Relaxed structures: C2/m MgMoO4(110) on F-43m GaAs(110)

2 cells of MgMoO4(110) on 4 of GaAs(110), with [001] along [1-1-2]; the film is strained by +0.6% and −4.8% in the plane and +1.8% along its normal. The learned potential PET-MAD placed the film on the substrate, for up to three pairs of terminations. DFT then relaxed up to 6 Å on each side of the interface, with the rest of the substrate held and the rest of the film rigid, and the same atoms of each slab alone.

The interface (48 As, 48 Ga, 24 Mg, 24 Mo and 96 O atoms), relaxed in r2SCAN+rVV10:
240
Lattice="3.9949 5.6497 0 -11.9848 5.6497 0 0 0 57.6" pbc="T T F"
As -0.008 1.229 6.971
As -7.998 6.878 6.971
As -4.003 6.878 6.971
As -0.008 6.878 6.971
Ga -2.005 2.421 7.64
Ga -9.995 8.071 7.64
Ga -6 8.071 7.64
Ga -2.005 8.071 7.64
Ga -0.001 0.015 9.124
Ga -7.991 5.665 9.124
Ga -3.996 5.665 9.124
Ga -0.001 5.665 9.124
As -5.995 4.246 9.224
As -2 4.246 9.224
As 1.995 4.246 9.224
As -5.995 9.896 9.224
As -0.001 1.387 11.19
Ga -1.998 2.811 11.221
As -7.991 7.037 11.19
As -3.996 7.037 11.19
As -0.001 7.037 11.19
Ga -9.988 8.46 11.221
Ga -5.992 8.46 11.221
Ga -1.998 8.46 11.221
Ga 0 0 13.203
As -5.992 4.237 13.203
As -1.998 4.237 13.203
As 1.998 4.237 13.203
Ga -7.99 5.65 13.203
Ga -3.995 5.65 13.203
Ga 0 5.65 13.203
As -5.992 9.887 13.203
As 0 1.412 15.201
Ga -5.992 2.825 15.201
Ga -1.998 2.825 15.201
Ga 1.998 2.825 15.201
As -7.99 7.062 15.201
As -3.995 7.062 15.201
As 0 7.062 15.201
Ga -5.992 8.475 15.201
Ga 0 0 17.198
As -5.992 4.237 17.198
As -1.998 4.237 17.198
As 1.998 4.237 17.198
Ga -7.99 5.65 17.198
Ga -3.995 5.65 17.198
Ga 0 5.65 17.198
As -5.992 9.887 17.198
As 0 1.412 19.196
Ga -5.992 2.825 19.196
Ga -1.998 2.825 19.196
Ga 1.998 2.825 19.196
As -7.99 7.062 19.196
As -3.995 7.062 19.196
As 0 7.062 19.196
Ga -5.992 8.475 19.196
Ga 0 0 21.193
As -5.992 4.237 21.193
As -1.998 4.237 21.193
As 1.998 4.237 21.193
Ga -7.99 5.65 21.193
Ga -3.995 5.65 21.193
Ga 0 5.65 21.193
As -5.992 9.887 21.193
As 0 1.412 23.191
Ga -5.992 2.825 23.191
Ga -1.998 2.825 23.191
Ga 1.998 2.825 23.191
As -7.99 7.062 23.191
As -3.995 7.062 23.191
As 0 7.062 23.191
Ga -5.992 8.475 23.191
Ga -0.01 0.012 25.234
As -5.996 4.237 25.172
As -1.992 4.202 25.208
As 1.999 4.211 25.215
Ga -3.987 5.629 25.155
Ga 0.005 5.618 25.155
Ga -7.998 5.655 25.173
As -6.001 9.892 25.187
As -4.001 7.105 27.118
As 0.006 7.071 27.14
Ga -5.98 2.835 27.179
Ga -1.962 2.794 27.241
As -7.992 7.117 27.163
Ga -5.994 8.537 27.231
As 0.005 1.354 27.319
Ga 1.957 2.824 27.258
Ga -7.981 5.269 28.694
Ga -4.017 5.275 28.658
Ga -0.039 5.305 28.764
Ga -7.983 11.002 29.212
As -5.987 4.071 29.282
As -2.032 4.09 29.324
As 1.935 4.078 29.36
As -5.929 9.695 29.375
O 3.858 5.693 31.317
O -1.428 5.705 31.937
O -3.188 2.123 32.088
Mg 2.784 4.005 32.091
O -3.894 4.929 32.091
O -6.739 5.404 32.129
O -9.864 7.717 32.051
O -4.662 8.024 32.068
O -1.847 8.299 32.14
O -7.465 8.505 32.078
O -0.51 2.638 32.327
Mg -2.142 3.806 32.264
Mg -3.127 6.797 32.319
O -9.595 5.161 32.407
Mo 0.56 1.293 32.484
Mg -8.215 6.636 32.52
Mo -5.492 4.284 32.658
O 1.19 5.061 32.662
Mo -5.89 9.081 32.723
Mo 0.036 6.361 32.789
O -8.879 9.716 34.112
O 0.579 0.83 34.168
O -1.942 3.973 34.311
O -3.381 7.131 34.251
O -5.396 4.179 34.39
O -7.7 6.578 34.422
O -0.401 6.641 34.46
O -5.974 8.953 34.46
Mo 2.628 4.19 35.773
Mo -1.848 3.454 35.976
O 1.372 5.352 36.05
Mo -3.475 7.043 35.978
Mo -7.813 6.182 36.111
O -0.715 2.157 36.155
Mg -11.105 6.661 36.292
O -9.89 8.248 36.268
O -3.398 2.693 36.429
Mg -5.091 3.836 36.379
O -3.857 5.395 36.415
O -9.451 5.51 36.376
O -6.773 4.871 36.533
Mg -0.206 6.479 36.476
Mg -6.197 9.287 36.497
O -4.646 8.118 36.647
O -1.926 7.602 36.758
O -7.919 10.427 36.758
O -1.252 4.788 37.021
O -7.244 7.613 37.021
O -4.919 3.85 38.44
O -10.912 6.675 38.44
O -0.248 6.685 38.703
O -6.24 9.51 38.703
Mg -1.968 7.823 38.919
Mg -7.96 10.648 38.919
O -2.743 5.973 39.044
O -8.735 8.798 39.044
Mg -1.069 4.804 39.116
O 2.444 6.143 39.137
Mg -7.061 7.629 39.116
O -3.548 8.968 39.137
O -2.319 3.248 39.184
O 0.547 3.668 39.224
O -8.311 6.073 39.184
O -5.445 6.493 39.224
Mo -4.308 5.202 39.455
Mo -10.301 8.027 39.455
Mo -2.776 1.612 39.633
Mo -8.768 4.437 39.633
O -1.903 8.05 40.941
O -7.895 10.874 40.941
O -4.22 4.718 41.128
O -10.213 7.542 41.128
O -0.776 4.911 41.155
O -6.769 7.736 41.155
O -3.095 1.578 41.341
O -9.087 4.403 41.341
Mo -2.22 8.02 42.649
Mo -8.213 10.844 42.649
Mo -0.687 4.426 42.827
Mo -6.679 7.251 42.827
O 0.452 3.138 43.058
O -5.54 5.963 43.058
O 2.548 6.314 43.144
O -2.681 6.385 43.1
O -3.444 9.139 43.144
O -8.673 9.21 43.1
O -2.253 3.656 43.239
Mg -3.926 4.824 43.166
O -8.245 6.481 43.239
Mg -9.918 7.649 43.166
Mg -3.028 1.806 43.364
Mg -9.02 4.631 43.364
O -4.748 2.943 43.579
O -10.74 5.768 43.579
O -0.078 5.779 43.843
O -6.071 8.604 43.843
O -3.746 4.841 45.261
O -9.738 7.666 45.261
O -3.069 2.026 45.525
O -9.062 4.851 45.525
Mg -4.79 3.164 45.741
Mg -10.782 5.989 45.741
O -0.356 1.525 45.824
O -6.348 4.35 45.824
O -1.574 6.955 45.843
O -7.566 9.779 45.843
O -1.137 4.248 45.973
O 1.728 4.685 46.043
Mg 0.104 5.806 45.987
O -7.13 7.073 45.973
O -4.265 7.51 46.043
Mg -5.889 8.631 45.987
Mo -3.144 6.205 46.25
Mo -9.137 9.03 46.25
Mo -1.57 2.608 46.394
Mo -7.562 5.433 46.394
O -4.848 3.327 47.78
O -10.841 6.152 47.78
O -3.059 5.688 47.908
O -9.052 8.513 47.908
O -1.78 2.544 48.116
O -7.772 5.369 48.116
O 0.338 5.802 48.056
O -5.655 8.627 48.056
Mo -5.027 3.319 49.518
Mo -11.019 6.144 49.518
Mo 0.517 5.397 49.754
Mo -5.476 8.222 49.754
Mg -2.725 5.765 49.86
Mg -8.718 8.589 49.86
O 1.671 4.104 49.991
O -4.322 6.929 49.991
O -1.515 7.351 50.018
O -7.508 10.176 50.018
O -0.185 1.664 50.096
Mg -1.798 2.776 50.097
O -6.177 4.488 50.096
Mg -7.791 5.601 50.097
O -3.474 3.88 50.244
O -9.466 6.705 50.244
O -1.054 4.678 50.339
O -7.046 7.503 50.339
O 1.138 6.79 50.623
O -4.855 9.615 50.623

The strained slab of C2/m MgMoO4(110) alone (24 Mg, 24 Mo and 96 O atoms), relaxed in r2SCAN+rVV10:
144
Lattice="3.9949 5.6497 0 -11.9848 5.6497 0 0 0 32" pbc="T T F"
O 3.856 5.662 6.503
O -2.138 8.488 6.502
O -3.936 4.946 6.789
O -9.928 7.771 6.79
O -1.521 5.748 6.896
O -7.513 8.573 6.895
Mg 2.794 4.03 7.042
O 1.179 5.131 6.999
Mg -3.198 6.854 7.041
O -4.814 7.954 7.004
O -3.484 2.273 7.12
O -9.475 5.097 7.119
O -0.662 2.687 7.163
O -6.654 5.512 7.164
Mg -2.262 3.852 7.279
Mg -8.254 6.677 7.279
Mo 0.494 1.394 7.384
Mo -5.499 4.218 7.384
Mo 0.041 6.295 7.608
Mo -5.952 9.121 7.609
O 2.775 4.285 9.027
O -3.214 7.107 9.027
O 0.678 0.985 9.079
O -5.314 3.808 9.079
O -1.947 3.95 9.233
O -7.94 6.776 9.233
O -0.12 6.269 9.347
O -6.116 9.097 9.347
Mo 2.561 4.197 10.749
Mo -3.43 7.021 10.749
Mo -1.861 3.417 10.887
Mo -7.854 6.243 10.886
O -0.736 2.115 11.082
O -6.729 4.94 11.081
Mg -5.102 3.82 11.156
O -3.856 5.376 11.166
Mg -11.094 6.645 11.157
O -9.848 8.201 11.166
O -3.43 2.664 11.292
O 1.362 5.282 11.345
O -9.422 5.489 11.292
O -4.631 8.108 11.342
Mg -0.205 6.456 11.38
Mg -6.197 9.281 11.38
O -1.926 7.588 11.616
O -7.918 10.412 11.616
O -1.251 4.774 11.879
O -7.243 7.599 11.879
O -4.919 3.836 13.297
O -10.911 6.66 13.297
O -0.247 6.671 13.561
O -6.239 9.496 13.561
Mg -1.967 7.809 13.777
Mg -7.96 10.634 13.777
O -2.742 5.959 13.902
O -8.735 8.784 13.902
O -2.318 3.234 14.043
Mg -1.068 4.79 13.974
O -8.31 6.059 14.043
O 2.445 6.129 13.995
Mg -7.061 7.615 13.974
O -3.548 8.954 13.995
O 0.548 3.654 14.082
O -5.444 6.479 14.082
Mo -4.308 5.188 14.313
Mo -10.3 8.013 14.313
Mo -2.775 1.598 14.491
Mo -8.767 4.422 14.491
O -1.902 8.036 15.799
O -7.895 10.86 15.799
O -4.22 4.703 15.986
O -0.775 4.897 16.013
O -10.212 7.528 15.986
O -6.768 7.722 16.013
O -3.094 1.564 16.199
O -9.087 4.389 16.199
Mo -2.22 8.005 17.507
Mo -8.212 10.83 17.507
Mo -0.686 4.412 17.685
Mo -6.679 7.237 17.685
O 0.453 3.124 17.916
O -5.539 5.949 17.916
Mg -3.925 4.81 18.024
O 2.549 6.3 18.002
O -2.68 6.371 17.958
Mg -9.918 7.635 18.024
O -3.443 9.125 18.002
O -8.673 9.196 17.958
O -2.252 3.642 18.097
O -8.244 6.467 18.097
Mg -3.027 1.792 18.222
Mg -9.02 4.617 18.222
O -4.747 2.929 18.437
O -10.74 5.754 18.437
O -0.078 5.765 18.701
O -6.07 8.59 18.701
O -3.745 4.827 20.119
O -9.738 7.652 20.119
O -3.069 2.012 20.383
O -9.061 4.837 20.383
Mg -4.789 3.15 20.599
Mg -10.781 5.975 20.599
O -0.355 1.511 20.682
O -6.347 4.335 20.682
O -1.573 6.941 20.701
O -7.565 9.765 20.701
O -1.137 4.234 20.831
Mg 0.104 5.792 20.845
O -7.129 7.059 20.831
Mg -5.888 8.617 20.845
O 1.728 4.671 20.901
O -4.264 7.496 20.901
Mo -3.144 6.191 21.108
Mo -9.136 9.016 21.108
Mo -1.569 2.594 21.252
Mo -7.562 5.419 21.252
O -4.848 3.313 22.638
O -10.84 6.138 22.638
O -3.058 5.674 22.766
O -9.051 8.498 22.766
O 0.338 5.788 22.914
O -5.654 8.612 22.914
O -1.779 2.53 22.974
O -7.771 5.355 22.974
Mo -5.026 3.305 24.375
Mo -11.019 6.13 24.375
Mo 0.518 5.383 24.612
Mo -5.475 8.208 24.612
Mg -2.725 5.75 24.718
Mg -8.717 8.575 24.718
O 1.671 4.09 24.849
O -4.321 6.915 24.849
O -1.515 7.337 24.876
O -7.507 10.162 24.876
O -0.184 1.649 24.954
Mg -1.798 2.762 24.955
O -6.176 4.474 24.954
Mg -7.79 5.587 24.955
O -3.473 3.866 25.102
O -9.466 6.691 25.102
O -1.053 4.664 25.197
O -7.046 7.489 25.197
O 1.138 6.776 25.481
O -4.854 9.601 25.481
